Relaxed surfaces of La2SiO5 (C2/c)

Miller indices refer to the conventional cell with roughly a = 15.0 Å, b = 7.0 Å, c = 10.9 Å, beta = 122.0°. A slab's termination, or an adsorbate's site, needn't be the most stable one. Unless it was free, the lattice is the bulk crystal's, which may come from another functional.

A (20-1) slab (16 La, 40 O and 8 Si atoms), relaxed in r2SCAN+rVV10:
64
Lattice="6.9998 0 0 3.4999 9.5422 0 0 0 30.1554" pbc="T T F"
O 6.799 1.246 8.242
O 3.852 6.398 8.748
O 8.531 8.141 8.901
La 8.706 5.728 9.058
O 7.238 3.752 9.249
Si 6.481 2.29 9.41
La 3.773 8.743 9.372
O 6.138 9.344 9.544
O 4.937 2.606 9.879
Si 7.369 8.395 10.024
La 2.521 2.183 10.16
La 5.126 5.249 10.283
O 6.932 6.83 10.309
O 7.191 1.517 10.721
O 2.818 4.523 10.674
O 8.069 9.047 11.347
O 4.194 7.34 11.405
O 2.961 2.126 12.335
La 5.382 1.532 12.451
O 5.233 4.222 12.556
Si 4.16 7.797 12.95
O 7.645 5.39 13.011
La 2.837 4.431 13.131
O 3.391 9.23 13.164
La 8.025 7.767 13.519
O 7.156 2.825 13.592
Si 6.537 4.333 13.556
O 5.61 7.993 13.684
O 3.335 6.694 13.843
La 1.8 1.045 14.172
O 4.202 0.464 14.322
O 6.039 4.787 15.029
O 2.539 3.148 15.126
O 7.702 7.471 15.833
La 5.3 6.89 15.983
O 6.835 1.241 16.313
O 5.61 9.484 16.472
La 4.525 0.168 16.636
Si 3.037 3.602 16.6
O 3.656 5.11 16.563
La 6.337 3.504 17.024
O 3.391 8.247 16.991
O 4.145 2.545 17.144
Si 0.66 0.138 17.206
O 1.733 3.713 17.6
La 8.882 6.403 17.704
O 6.461 5.809 17.82
O 0.694 0.595 18.75
O 8.069 8.43 18.809
O 3.691 6.418 19.434
O 6.318 3.412 19.482
O 3.432 1.105 19.846
La 1.626 2.686 19.873
La 6.021 5.752 19.995
Si 7.369 9.083 20.131
O 8.437 5.329 20.276
O 6.138 8.133 20.611
Si 2.981 5.645 20.745
La 3.773 8.735 20.783
O 3.738 4.183 20.907
La 5.206 2.207 21.097
O 8.531 9.336 21.255
O 7.352 1.537 21.407
O 3.299 6.689 21.913

A (10-1) slab (16 La, 40 O and 8 Si atoms), relaxed in r2SCAN+rVV10:
64
Lattice="6.9998 0 0 0 13.02 0 0 0 25.3299" pbc="T T F"
O 0.278 6.472 7.633
O 3.222 12.982 7.633
O 1.835 4.181 8.007
O 1.665 10.691 8.007
La 2.084 1.809 8.432
La 1.416 8.319 8.432
O 6.899 1.212 8.595
Si 0.696 5.22 8.578
O 3.601 7.722 8.595
Si 2.804 11.73 8.578
La 3.98 5.494 9.096
La 6.52 12.004 9.096
O 6.354 4.501 9.196
O 4.146 11.011 9.196
O 1.573 5.981 9.775
O 1.927 12.492 9.775
O 3.83 3.126 10.094
O 6.669 9.636 10.094
La 6.161 2.425 10.474
La 4.338 8.935 10.474
O 1.523 2.239 10.826
O 1.977 8.749 10.826
O 6.358 0.038 11.136
O 4.142 6.549 11.136
Si 2.934 2.806 11.442
Si 0.566 9.316 11.442
La 1.802 6.382 12.059
La 1.698 12.892 12.059
O 3.568 1.515 12.23
O 6.932 8.025 12.23
O 2.77 4.088 12.394
O 0.73 10.598 12.394
O 6.27 2.422 12.936
O 4.23 8.932 12.936
O 0.068 4.995 13.1
O 3.432 11.505 13.1
La 5.302 0.128 13.271
La 5.198 6.638 13.271
Si 6.434 3.704 13.888
Si 4.066 10.214 13.888
O 2.858 6.472 14.194
O 0.642 12.982 14.194
O 5.023 4.271 14.504
O 5.476 10.781 14.504
La 2.661 4.085 14.856
La 0.838 10.595 14.856
O 0.331 3.384 15.236
O 3.169 9.894 15.236
O 5.073 0.529 15.554
O 5.427 7.039 15.554
O 2.854 2.009 16.134
O 0.646 8.519 16.134
La 0.48 1.016 16.234
La 3.02 7.526 16.234
O 3.399 5.298 16.735
O 0.101 11.808 16.735
Si 4.196 1.29 16.752
Si 6.304 7.8 16.752
La 5.584 4.701 16.898
La 4.915 11.211 16.898
O 5.334 2.329 17.323
O 5.165 8.839 17.323
O 3.778 0.038 17.697
O 6.722 6.548 17.697

A (001) slab (16 La, 40 O and 8 Si atoms), relaxed in r2SCAN+rVV10:
64
Lattice="6.9998 0 0 -3.4999 7.3698 0 0 0 33.718" pbc="T T F"
La -1.399 5.457 8.168
O 0.329 7.183 8.216
O 3.392 5.58 8.343
O 3.299 2.354 8.999
O 0.155 3.852 9.016
La 6.14 0.265 9.106
O 1.541 0.231 9.308
Si 3.079 0.808 9.297
La 2.647 4.197 10.251
O -1.857 4.621 10.41
Si -0.539 3.621 10.48
O -0.921 2.082 10.738
O 3.656 0.369 10.772
O 2.869 6.524 11.065
O 0.49 4.198 11.598
La -1.783 6.647 11.869
La 5.239 0.747 12.574
O 3.175 3.188 12.577
O 0.614 0.875 13.167
La 0.946 3.161 13.736
O 4.356 5.298 13.719
O -0.171 6.888 13.75
Si 4.084 3.708 13.837
O 5.486 2.858 13.915
O 5.472 0.057 15.1
O 3.299 3.308 15.234
Si 0.581 6.561 15.171
La -2.608 7.147 15.295
O 0.848 4.987 15.396
O 0.614 2.031 15.873
O -0.349 7.184 16.369
La 5.246 2.14 16.489
La 1.754 3.591 17.229
O 3.849 5.917 17.349
O -0.614 3.701 17.845
O 6.152 0.744 18.322
La -0.892 5.955 18.423
O 3.701 2.423 18.484
Si 2.919 6.54 18.547
O 1.528 5.674 18.618
O 1.514 2.873 19.803
Si 2.916 2.023 19.881
O 2.644 0.434 19.999
La -0.946 2.571 19.982
O 3.671 6.213 19.968
O -0.614 4.856 20.551
O 3.825 2.543 21.141
La 1.761 4.984 21.144
La -1.717 6.455 21.849
O -0.49 1.534 22.12
O 0.631 6.578 22.653
O 3.344 5.362 22.946
O 0.921 3.649 22.98
Si 0.539 2.11 23.238
O 1.857 1.11 23.308
La 4.353 1.534 23.467
Si 3.921 4.924 24.421
O -1.541 5.501 24.41
La 0.86 5.466 24.612
O -0.155 1.879 24.702
O 3.7 3.378 24.719
O 3.608 0.151 25.375
O 3.17 5.919 25.503
La 1.399 0.274 25.55

A (11-1) slab (16 La, 40 O and 8 Si atoms), relaxed in r2SCAN+rVV10 with the first 22 atoms held:
64
Lattice="8.1587 0 0 0.0212 10.1638 0 0 0 26.9561" pbc="T T F"
La 7.81 1.867 11.575
La 3.739 6.947 11.58
O 5.681 8.316 11.792
Si 4.67 3.88 12.184
O 3.733 2.539 12.278
O 0.727 6.454 12.344
La 4.54 0.2 12.375
O 6.212 3.517 12.491
La 7.617 8.423 13.146
O 4.05 5.002 13.211
O 6.702 0.489 13.288
O 0.628 2.463 13.668
O 3.301 8.113 13.745
La 7.893 4.692 13.81
O 1.14 9.599 14.465
La 2.79 2.751 14.581
O 6.625 6.661 14.612
O 3.597 0.412 14.678
Si 2.682 9.235 14.772
O 1.67 4.799 15.164
La 7.679 1.084 15.381
La 3.612 6.168 15.377
O 3.469 4.968 7.959
O 6.133 0.251 8.074
La 2.84 7.13 8.171
O 4.502 2.426 8.73
La 5.705 4.747 8.811
O 1.217 8.857 8.804
Si 5.849 1.541 8.997
O 6.991 2.726 9.133
O 4.827 7.156 9.142
La 6.667 8.675 9.544
La 2.561 3.35 9.551
O 7.491 6.169 9.943
O 1.681 1.184 10.045
O 2.007 6.077 10.054
Si 1.59 9.713 10.147
O 5.829 0.833 10.507
O 4.441 4.584 10.725
O 2.946 9.087 10.819
Si 0.61 5.734 10.856
O 0.702 4.124 11.132
O 0.264 9.508 11.128
O 7.087 3.607 15.828
O 6.65 8.992 15.824
O 4.406 4.028 16.138
Si 6.742 7.381 16.1
O 2.911 8.531 16.232
O 1.501 2.118 16.45
Si 5.761 3.402 16.809
O 5.649 1.768 16.911
O 5.344 7.039 16.902
O 8.019 6.946 17.013
La 0.685 4.44 17.412
La 4.791 9.765 17.406
O 0.339 0.225 17.823
O 2.525 5.959 17.815
Si 1.482 1.41 17.959
La 1.646 8.369 18.146
O 2.828 0.526 18.226
O 6.134 4.258 18.152
La 4.512 5.985 18.785
O 1.197 2.7 18.882
O 3.883 8.147 18.997
